Relaxed structures: Pmna PdP2O6(010) on I-42d CdSnAs2(110)

2 cells of PdP2O6(010) on 2 of CdSnAs2(110), with [001] along [1-10]; the film is strained by +4.3% and −4.4% in the plane and +0.6% along its normal. The learned potential PET-MAD placed the film on the substrate, for up to three pairs of terminations. DFT then relaxed up to 6 Å on each side of the interface, with the rest of the substrate held and the rest of the film rigid, and the same atoms of each slab alone.

The interface (44 As, 22 Cd, 120 O, 40 P, 20 Pd and 22 Sn atoms), relaxed in r2SCAN+rVV10:
268
Lattice="5.0674 7.0182 0 -9.7201 7.0182 0 0 0 61.44" pbc="T T F"
As -4.935 6.305 6.717
As 2.459 6.305 6.717
As -0.15 2.714 6.986
As -2.477 9.732 6.986
Cd -5.174 3.846 7.572
Cd 2.219 3.846 7.572
Sn -2.75 7.201 7.576
Sn 4.644 7.2 7.576
Cd -5.932 6.981 9.105
Cd 1.462 6.981 9.105
Sn -1.194 3.55 9.235
Sn -3.52 10.568 9.235
As -8.466 6.177 9.267
As -1.072 6.177 9.267
As -5.974 9.634 9.307
As 1.42 9.633 9.307
As 0.027 2.658 11.405
Sn 2.511 3.5 11.435
As -4.835 6.132 11.407
As 2.559 6.132 11.407
As -2.299 9.677 11.405
Sn 0.185 10.518 11.435
Cd -0.014 0.013 11.454
Cd -2.34 7.031 11.454
Cd -1.163 3.509 13.585
As -8.494 6.157 13.604
As -1.1 6.157 13.604
Sn -6.023 7.018 13.585
Sn 1.371 7.018 13.585
As -5.983 9.634 13.565
As 1.411 9.634 13.565
Cd -3.489 10.527 13.585
Sn 0 0 15.749
Cd -4.86 3.509 15.749
Cd 2.534 3.509 15.749
As -4.797 6.157 15.729
As 2.597 6.157 15.729
Sn -2.326 7.018 15.749
As 0.041 2.616 15.768
As -2.286 9.634 15.768
As -3.634 2.648 17.933
Sn -1.163 3.509 17.913
As -1.123 6.125 17.894
Cd -6.023 7.018 17.913
Cd 1.371 7.018 17.913
As -5.96 9.666 17.933
Sn -3.489 10.527 17.913
As -3.449 13.143 17.894
Cd 0 0 20.077
As 0.063 2.648 20.058
Sn -4.86 3.509 20.077
Sn 2.534 3.509 20.077
As -4.82 6.125 20.097
As 2.574 6.125 20.097
Cd -2.326 7.018 20.077
As -2.263 9.666 20.058
Cd -1.163 3.509 22.241
Sn -6.023 7.018 22.241
Sn 1.371 7.018 22.241
As -5.983 9.634 22.222
As 1.411 9.634 22.222
Cd -3.489 10.527 22.241
As -8.494 6.157 22.261
As -1.1 6.157 22.261
As 0.079 2.585 24.398
Cd -4.873 3.564 24.361
As 2.609 6.147 24.394
As -4.836 6.224 24.424
Sn -2.35 7.047 24.353
As -2.287 9.663 24.407
Sn -4.625 14.002 24.438
Cd -7.129 10.467 24.495
As -0.977 6.168 26.363
Sn -1.087 3.554 26.534
Sn -3.571 10.469 26.534
Cd 1.527 7.109 26.597
As -3.661 2.905 26.657
Cd -6.157 6.874 26.711
As -3.591 13.116 26.71
As -6.026 9.571 26.783
As -4.778 4.762 27.949
Cd -2.863 6.452 28.166
As -2.244 9.013 28.412
Cd -0.448 0.404 28.528
Sn 2.283 4.024 28.527
As -0.121 3.024 28.866
As 2.202 6.541 29.025
O -6.324 6.207 29.396
Sn 0.408 9.589 29.4
O -3.492 9.572 29.732
O -6.43 10.666 30.388
O -9.017 7.385 30.514
O -3.686 11.908 30.517
O -5.928 8.268 30.635
P -5.939 6.667 30.748
P -3.351 10.437 30.979
O -4.635 6.234 31.338
P -8.653 6.253 31.387
P -6.057 9.621 31.395
O -2.033 10.433 31.652
O -7.107 6.348 31.804
O -4.551 9.958 31.898
O -6.919 9.445 32.601
O -4.38 12.981 32.632
Pd -3.817 5.598 33.089
Pd -1.066 9.481 33.172
Pd -0.164 0.634 33.629
Pd 2.356 4.135 33.596
O -5.143 6.367 34.522
O -0.569 2.336 34.614
O 1.922 5.841 34.568
O -0.244 8.331 34.594
O -2.579 9.828 34.59
O -2.851 4.787 34.668
O -8.154 7.699 34.67
O -5.639 11.222 34.685
O -0.452 5.348 35.007
O -5.339 8.782 35.017
O 2.122 8.865 35.014
O -2.801 12.273 35.02
P -1.56 2.167 35.732
P -1.836 5.006 35.726
P 0.949 5.672 35.701
P -7.978 6.662 35.747
P -5.202 7.324 35.652
P 0.725 8.527 35.705
P -2.67 10.829 35.686
P -5.456 10.181 35.754
O -1.659 3.581 36.439
O -6.581 7.011 36.415
O 0.855 7.094 36.403
O -4.057 10.522 36.43
O -4.162 7.505 36.716
O -1.443 1.116 36.79
O 1.096 4.636 36.769
O -1.93 6.015 36.826
O 0.598 9.529 36.807
O -6.457 9.965 36.849
O -1.637 11.038 36.752
O -3.917 13.48 36.839
Pd 0.095 0.903 38.028
Pd 2.629 4.412 38.028
Pd -3.503 6.168 38.029
Pd -0.969 9.678 38.029
O -0.54 2.333 39.23
O -2.881 4.744 39.246
O 1.994 5.843 39.23
O -5.092 6.34 39.193
O -8.043 7.756 39.2
O -0.347 8.253 39.246
O -2.559 9.849 39.193
O -5.509 11.265 39.2
O -0.447 5.304 39.552
O -5.282 8.802 39.557
O 2.087 8.813 39.552
O -2.748 12.311 39.557
P -1.59 2.118 40.271
P -1.826 4.962 40.28
P 0.943 5.627 40.271
P -7.95 6.713 40.266
P -5.174 7.379 40.263
P 0.708 8.471 40.28
P -5.416 10.223 40.266
P -2.64 10.888 40.263
O -1.706 3.538 40.986
O -6.561 7.043 40.981
O 0.828 7.047 40.986
O -4.028 10.552 40.981
O -1.483 1.073 41.332
O 1.051 4.582 41.332
O -1.916 6.002 41.348
O -4.116 7.598 41.293
O 0.618 9.511 41.348
O -6.461 9.998 41.31
O -1.582 11.107 41.293
O -3.927 13.507 41.31
Pd 0.095 0.903 42.51
Pd 2.629 4.412 42.51
Pd -3.503 6.168 42.511
Pd -0.969 9.678 42.511
O -0.54 2.333 43.712
O -2.881 4.744 43.728
O 1.994 5.843 43.712
O -5.092 6.34 43.675
O -8.043 7.756 43.682
O -0.347 8.253 43.728
O -2.559 9.849 43.675
O -5.509 11.265 43.682
O -0.447 5.304 44.034
O -5.282 8.802 44.039
O 2.087 8.813 44.034
O -2.748 12.311 44.039
P -7.95 6.713 44.748
P -5.174 7.379 44.745
P -5.416 10.223 44.748
P -2.64 10.888 44.745
P -1.59 2.118 44.752
P -1.826 4.962 44.762
P 0.943 5.627 44.752
P 0.708 8.471 44.762
O -1.706 3.538 45.468
O -6.561 7.043 45.462
O 0.828 7.047 45.468
O -4.028 10.552 45.462
O -1.483 1.073 45.814
O 1.051 4.582 45.814
O -1.916 6.002 45.83
O -4.116 7.598 45.774
O 0.618 9.511 45.83
O -6.461 9.998 45.792
O -1.582 11.107 45.774
O -3.927 13.507 45.792
Pd 0.095 0.903 46.991
Pd 2.629 4.412 46.991
Pd -3.503 6.168 46.992
Pd -0.969 9.678 46.992
O -0.54 2.333 48.193
O -2.881 4.744 48.209
O 1.994 5.843 48.193
O -5.092 6.34 48.156
O -8.043 7.756 48.164
O -0.347 8.253 48.209
O -2.559 9.849 48.156
O -5.509 11.265 48.164
O -0.445 5.295 48.523
O 2.089 8.804 48.523
O -5.29 8.804 48.569
O -2.757 12.313 48.569
P -1.587 2.116 49.241
P 0.946 5.625 49.241
P -1.827 4.953 49.254
P -7.951 6.728 49.263
P -5.169 7.368 49.255
P 0.706 8.462 49.254
P -5.417 10.237 49.263
P -2.635 10.877 49.255
O -1.705 3.532 49.953
O 0.829 7.041 49.953
O -6.557 7.052 49.97
O -4.024 10.562 49.97
O 1.057 4.561 50.291
O -1.92 6.004 50.323
O -4.165 7.526 50.349
O 3.591 8.07 50.291
O 0.614 9.513 50.323
O -1.631 11.035 50.349
O -8.936 6.559 50.374
O -6.402 10.068 50.374
Pd 0.079 1.033 51.581
Pd 2.612 4.542 51.581
Pd -3.482 6.065 51.587
Pd -0.948 9.574 51.587
O -0.709 2.545 52.496
O 1.825 6.054 52.496
O -2.749 4.596 52.611
O -0.215 8.105 52.611
O -0.437 5.296 53.229
O 2.096 8.805 53.229
P -1.503 2.126 53.768
P -1.88 4.958 53.85
P 1.031 5.635 53.768
P 0.653 8.467 53.85
O -0.894 1.029 54.518
O -1.673 3.518 54.534
O 1.64 4.538 54.518
O 0.861 7.027 54.534
O -2.387 6.011 54.719
O 0.147 9.52 54.719

The strained slab of Pmna PdP2O6(010) alone (120 O, 40 P and 20 Pd atoms), relaxed in r2SCAN+rVV10:
180
Lattice="5.0674 7.0182 0 -9.7201 7.0182 0 0 0 38.4" pbc="T T F"
O -3.91 7.44 6.942
O -1.381 10.905 7.042
O -6.583 6.386 7.647
O -4.057 9.913 7.633
P -4.376 8.368 7.952
O -5.99 8.657 7.959
P -1.827 11.873 8.025
O -3.437 12.161 8.065
O -8.479 8.216 8.181
O -5.936 11.746 8.196
P -7.098 7.666 8.421
P -4.57 11.163 8.45
O -3.956 8.178 9.416
O -6.432 4.71 9.482
O -7.01 7.395 9.924
O -4.524 10.834 9.942
Pd -3.395 6.527 10.335
Pd -8.724 8.25 10.33
Pd -6.205 11.752 10.342
Pd -0.834 10.057 10.376
O -0.685 2.189 11.102
O 1.859 5.73 11.12
O -2.825 4.913 11.387
O -0.3 8.42 11.41
O -4.97 6.471 11.537
O -2.44 9.983 11.536
O -0.438 5.324 11.787
O 2.09 8.825 11.79
O -5.37 8.895 12.047
O -2.838 12.406 12.044
O -8.361 7.962 12.233
O -5.844 11.464 12.243
P -1.498 2.067 12.343
P 1.037 5.586 12.353
P -1.804 4.972 12.5
P 0.728 8.481 12.516
P -5.139 7.438 12.676
P -2.61 10.95 12.676
P -7.96 6.712 12.935
P -5.431 10.216 12.941
O -1.63 3.502 13.055
O 0.897 7.014 13.078
O -6.459 6.958 13.42
O -3.93 10.472 13.421
O -1.278 1.097 13.465
O 1.254 4.606 13.467
O -1.955 5.899 13.667
O -4.089 7.628 13.725
O 0.587 9.416 13.678
O -1.558 11.137 13.724
O -6.314 9.83 14.086
O -3.779 13.346 14.079
Pd 0.117 0.917 14.96
Pd 2.651 4.426 14.96
Pd -3.48 6.182 14.962
Pd -0.947 9.691 14.962
O -5.07 6.354 16.125
O -8.021 7.77 16.133
O -2.537 9.863 16.125
O -5.487 11.279 16.133
O -0.518 2.347 16.162
O -2.858 4.758 16.178
O 2.016 5.856 16.162
O -0.325 8.267 16.178
O -0.425 5.317 16.485
O -5.259 8.816 16.49
O 2.109 8.826 16.485
O -2.726 12.325 16.49
P -1.568 2.132 17.203
P -1.804 4.975 17.213
P 0.966 5.641 17.203
P -7.928 6.727 17.198
P -5.152 7.392 17.195
P 0.73 8.485 17.213
P -5.394 10.236 17.198
P -2.618 10.901 17.195
O -1.684 3.551 17.918
O -6.539 7.056 17.913
O 0.85 7.06 17.918
O -4.005 10.565 17.913
O -8.972 6.502 18.242
O -4.094 7.611 18.225
O -6.439 10.011 18.242
O -1.56 11.12 18.225
O -1.461 1.086 18.265
O 1.073 4.595 18.265
O -1.893 6.015 18.281
O 0.64 9.525 18.281
Pd 0.117 0.917 19.442
Pd 2.651 4.426 19.442
Pd -3.48 6.182 19.443
Pd -0.947 9.691 19.443
O -0.518 2.347 20.644
O 2.016 5.856 20.644
O -5.07 6.354 20.607
O -8.021 7.77 20.614
O -2.537 9.863 20.607
O -5.487 11.279 20.614
O -2.858 4.758 20.66
O -0.325 8.267 20.66
O -0.425 5.317 20.966
O -5.259 8.816 20.971
O 2.109 8.826 20.966
O -2.726 12.325 20.971
P -1.568 2.132 21.685
P -1.804 4.975 21.694
P 0.966 5.641 21.685
P -7.928 6.727 21.68
P -5.152 7.392 21.677
P 0.73 8.485 21.694
P -5.394 10.236 21.68
P -2.618 10.901 21.677
O -1.684 3.551 22.4
O -6.539 7.056 22.395
O 0.85 7.06 22.4
O -4.005 10.565 22.395
O -1.461 1.086 22.746
O 1.073 4.595 22.746
O -8.972 6.502 22.724
O -4.094 7.611 22.706
O -6.439 10.011 22.724
O -1.56 11.12 22.706
O -1.893 6.015 22.762
O 0.64 9.525 22.762
Pd 0.117 0.917 23.924
Pd 2.651 4.426 23.924
Pd -3.48 6.182 23.925
Pd -0.947 9.691 23.925
O -0.518 2.347 25.125
O -2.858 4.758 25.141
O 2.016 5.856 25.125
O -5.07 6.354 25.089
O -8.021 7.77 25.096
O -0.325 8.267 25.141
O -2.537 9.863 25.089
O -5.487 11.279 25.096
O -0.422 5.308 25.455
O -5.268 8.817 25.502
O 2.111 8.817 25.455
O -2.734 12.326 25.502
P -1.565 2.13 26.174
P -1.805 4.966 26.186
P 0.968 5.639 26.174
P -7.929 6.742 26.195
P -5.147 7.381 26.187
P 0.729 8.476 26.186
P -5.395 10.251 26.195
P -2.613 10.89 26.187
O -1.682 3.545 26.885
O -6.535 7.066 26.902
O 0.851 7.054 26.885
O -4.002 10.575 26.902
O -1.454 1.065 27.223
O 1.079 4.574 27.223
O -1.898 6.017 27.255
O -8.914 6.572 27.306
O -4.142 7.54 27.282
O 0.636 9.526 27.255
O -6.38 10.082 27.306
O -1.608 11.049 27.282
Pd 0.101 1.046 28.514
Pd 2.635 4.555 28.514
Pd -3.459 6.079 28.519
Pd -0.926 9.588 28.519
O -0.687 2.558 29.428
O 1.847 6.068 29.428
O -2.727 4.61 29.543
O -0.193 8.119 29.543
O -0.415 5.309 30.162
O 2.119 8.819 30.162
P -1.48 2.14 30.7
P 1.053 5.649 30.7
P -1.858 4.972 30.782
P 0.675 8.481 30.782
O -0.872 1.043 31.451
O -1.651 3.532 31.466
O 1.662 4.552 31.451
O 0.883 7.041 31.466
O -2.365 6.024 31.651
O 0.169 9.533 31.651
